Relaxed surfaces of Lu2AgGa3 (P3m1)

Miller indices refer to the conventional cell with roughly a = 4.5 Å, c = 7.0 Å. A slab's termination, or an adsorbate's site, needn't be the most stable one. Unless it was free, the lattice is the bulk crystal's, which may come from another functional.

A (10-12) slab (5 Ag, 15 Ga and 10 Lu atoms), relaxed in r2SCAN with the first 8 atoms held:
30
Lattice="4.4128 0 0 0 10.3725 0 0 0 26.8143" pbc="T T F"
Ga 2.206 6.993 11.444
Ag 2.206 4.768 12.787
Ga 0 10.359 13.228
Lu 0 7.033 13.372
Lu 2.206 1.932 13.464
Ga 2.206 8.95 13.577
Ga 0 4.177 14.027
Ag 0 1.952 15.371
Ag 2.206 0.303 7.825
Ga 0 5.563 8.008
Ga 2.206 4.224 8.221
Lu 0 2.362 8.302
Lu 2.206 7.467 8.293
Ga 0 9.801 8.747
Ag 0 7.622 10.21
Ga 2.206 2.782 10.604
Lu 2.206 9.856 10.776
Lu 0 4.735 10.888
Ga 0 1.405 11.035
Ga 2.206 7.52 15.801
Lu 2.206 4.229 15.94
Lu 0 9.491 16.011
Ga 0 6.188 16.245
Ga 2.206 1.335 16.635
Ag 2.206 9.493 18.072
Ga 0 4.569 18.451
Lu 0 1.376 18.556
Lu 2.206 6.485 18.571
Ga 2.206 3.25 18.782
Ga 0 8.401 18.844

A (10-12) slab (10 Ag, 30 Ga and 20 Lu atoms), relaxed in r2SCAN with the first 22 atoms held:
60
Lattice="8.8257 0 0 0 10.3725 0 0 0 28.1576" pbc="T T F"
Ag 2.206 4.768 12.787
Ag 6.619 4.768 12.787
Ga 0 10.359 13.228
Ga 4.413 10.359 13.228
Lu 0 7.033 13.372
Lu 4.413 7.033 13.372
Lu 2.206 1.932 13.464
Lu 6.619 1.932 13.464
Ga 2.206 8.95 13.577
Ga 6.619 8.95 13.577
Ga 0 4.177 14.027
Ga 4.413 4.177 14.027
Ag 0 1.952 15.371
Ag 4.413 1.952 15.371
Ga 2.206 7.543 15.812
Ga 6.619 7.543 15.812
Lu 2.206 4.217 15.955
Lu 6.619 4.217 15.955
Lu 0 9.488 16.048
Lu 4.413 9.488 16.048
Ga 0 6.134 16.16
Ga 4.413 6.134 16.16
Ag 2.207 0.26 7.883
Ga 0.021 5.546 8.011
Ga 4.392 5.547 8.012
Ga 6.619 4.26 8.136
Ga 2.207 4.145 8.233
Lu 4.512 2.333 8.311
Lu 8.727 2.334 8.31
Lu 6.62 7.432 8.32
Lu 2.205 7.466 8.284
Ga 4.531 9.834 8.71
Ga 8.709 9.835 8.714
Ag 0.009 7.642 10.199
Ag 4.404 7.641 10.198
Ga 2.206 2.76 10.592
Ga 6.619 2.793 10.61
Lu 6.619 9.866 10.742
Lu 2.208 9.84 10.786
Lu 0.003 4.741 10.884
Lu 4.41 4.739 10.887
Ga 4.426 1.397 11.037
Ga 8.813 1.397 11.038
Ga 2.206 6.991 11.427
Ga 6.619 6.996 11.427
Ga 2.204 1.33 16.621
Ga 6.622 1.332 16.623
Ag 2.204 9.54 18.107
Ag 6.621 9.539 18.105
Ga 8.824 4.524 18.346
Ga 4.413 4.576 18.423
Lu 4.413 1.405 18.548
Lu 2.302 6.544 18.537
Lu 6.523 6.543 18.537
Lu 0 1.429 18.558
Ga 2.215 3.269 18.802
Ga 6.61 3.267 18.805
Ga 4.412 8.511 18.911
Ga 0 8.579 18.998
Ag 0 6.335 20.314

A (0001) slab (2 Ag, 6 Ga and 4 Lu atoms), relaxed in r2SCAN with the first 5 atoms held:
12
Lattice="4.4128 0 0 -2.2064 3.8216 0 0 0 27.8175" pbc="T T F"
Ag 0 2.548 11.223
Ga 2.206 1.274 11.738
Lu 0 0 13.185
Ga 2.206 1.274 14.632
Ga 0 2.548 15.328
Ga 2.206 1.274 8.058
Ga 0 2.548 8.267
Lu 0 0 9.748
Lu 0 0 16.803
Ag 0 2.548 18.262
Ga 2.206 1.274 18.904
Lu 0 0 20.144

A (01-12) slab (5 Ag, 15 Ga and 10 Lu atoms), relaxed in r2SCAN with the first 8 atoms held:
30
Lattice="4.4128 0 0 0 10.3725 0 0 0 26.9483" pbc="T T F"
Ga 2.206 7.964 11.578
Ga 2.206 10.313 12.787
Ag 0 4.721 13.228
Lu 2.206 2.824 13.412
Lu 0 7.925 13.505
Ga 2.206 6.008 13.711
Ga 0 0.408 14.161
Ga 0 2.756 15.371
Ga 2.206 4.035 8.089
Ag 0 9.239 8.189
Lu 0 2.099 8.308
Lu 2.206 7.331 8.42
Ga 2.206 0.054 8.629
Ga 0 5.124 8.896
Ga 0 7.317 10.324
Ag 2.206 1.914 10.533
Lu 0 10.287 10.865
Lu 2.206 5.118 10.984
Ga 0 3.149 11.104
Ag 2.206 7.554 15.817
Lu 0 5.596 15.951
Lu 2.206 0.398 16.065
Ga 0 8.786 16.42
Ga 2.206 3.308 16.685
Ga 2.206 5.547 18.076
Ag 0 0.355 18.214
Lu 2.206 8.637 18.56
Lu 0 3.353 18.667
Ga 0 6.666 18.818
Ga 2.206 1.536 18.922

A (10-11) slab (5 Ag, 15 Ga and 10 Lu atoms), relaxed in r2SCAN with the first 15 atoms held:
30
Lattice="4.4128 0 0 2.2064 7.9859 0 0 0 31.8386" pbc="T T F"
Ga 4.413 6.645 12.34
Lu 2.206 4.338 12.534
Ga 4.413 2.421 12.94
Ga 2.206 1.201 13.725
Lu 2.206 7.307 14.152
Ag 4.413 4.974 14.331
Ga 2.206 4.816 15.696
Lu 4.413 2.509 15.89
Ga 2.206 0.593 16.296
Ga 2.206 7.358 17.081
Lu 4.413 5.478 17.507
Ag 2.206 3.145 17.687
Ga 4.413 2.987 19.052
Lu 2.206 0.681 19.245
Ga 2.206 6.75 19.651
Ag 2.206 0.866 7.791
Ga 4.413 0.508 8.957
Lu 4.413 6.144 9.198
Ga 2.206 4.222 9.483
Ga 4.413 3.059 10.172
Lu 2.206 1.217 10.827
Ag 2.206 6.862 10.999
Ga 4.413 5.582 20.406
Lu 2.206 3.664 20.896
Ag 4.413 1.302 21.031
Ga 2.206 1.077 22.578
Lu 2.206 6.93 22.634
Ga 4.413 5.064 22.92
Lu 4.413 2.308 23.918
Ga 2.206 4.063 23.878

A (10-13) slab (6 Ag, 18 Ga and 12 Lu atoms), relaxed in r2SCAN with the first 14 atoms held:
36
Lattice="4.4128 0 0 2.2064 13.4392 0 0 0 26.7993" pbc="T T F"
Ga 4.413 2.5 11.203
Ga 4.413 8.72 11.608
Ga 2.206 7.27 11.679
Ag 4.413 0.058 12.094
Lu 2.206 10.583 12.213
Lu 2.206 2.168 13.103
Ga 4.413 12.679 13.197
Ga 2.206 5.46 13.602
Ga 4.413 4.01 13.673
Ag 4.413 10.237 14.088
Lu 4.413 7.323 14.207
Lu 2.206 12.347 15.097
Ga 2.206 9.418 15.191
Ga 4.413 2.2 15.596
Ga 2.207 1.916 7.599
Ga 4.413 0.699 8.162
Lu 4.413 3.7 8.206
Ag 4.413 6.832 8.345
Ga 2.207 5.768 9.1
Lu 2.207 8.703 9.201
Ga 4.413 10.505 9.432
Ga 2.206 11.883 9.56
Lu 2.206 0.303 10.171
Ag 2.206 3.385 10.16
Lu 4.413 5.454 11.127
Ga 2.206 0.777 15.752
Lu 2.206 4.063 16.129
Ag 2.206 6.999 16.117
Lu 4.413 9.111 17.201
Ga 4.413 6.201 17.289
Ga 4.413 12.26 17.643
Ga 2.206 10.907 17.722
Lu 4.413 0.677 18.101
Ag 4.413 3.714 18.219
Ga 2.206 2.481 18.728
Lu 2.207 5.672 18.948

A (01-13) slab (6 Ag, 18 Ga and 12 Lu atoms), relaxed in r2SCAN with the first 15 atoms held:
36
Lattice="4.4128 0 0 -2.2064 13.4392 0 0 0 26.9438" pbc="T T F"
Ga 0 3.188 11.348
Ga 2.206 10.495 11.608
Lu 0 0.006 11.667
Lu 0 8.29 12.771
Ga 0 11.218 12.867
Ag 0 5.093 13.116
Ga 2.206 6.448 13.342
Ga 2.206 0.316 13.602
Lu 2.206 3.266 13.661
Lu 2.206 11.55 14.765
Ga 0 1.039 14.861
Ag 2.206 8.353 15.11
Ga 0 9.708 15.336
Ga 0 3.576 15.596
Lu 0 6.526 15.655
Lu 2.206 6.826 8.04
Ga 2.206 3.601 8.137
Ga -0.001 4.809 8.724
Lu 0 1.729 8.754
Ag 2.206 11.961 9.176
Ga 0 13.206 9.383
Ga 0 7.255 9.716
Lu 0 10.117 9.7
Lu 2.206 5.095 10.845
Ga 2.206 8.03 10.838
Ag 2.206 1.885 10.978
Ga 2.206 4.382 16.769
Lu 2.206 1.435 16.854
Ag 0 11.832 16.883
Ga 2.207 13.044 17.41
Lu 2.206 9.884 17.599
Ga 2.206 6.802 17.768
Ga 0 8.052 18.282
Lu -0.001 4.815 18.682
Ag 0 1.784 18.905
Ga 2.206 3.127 19.375
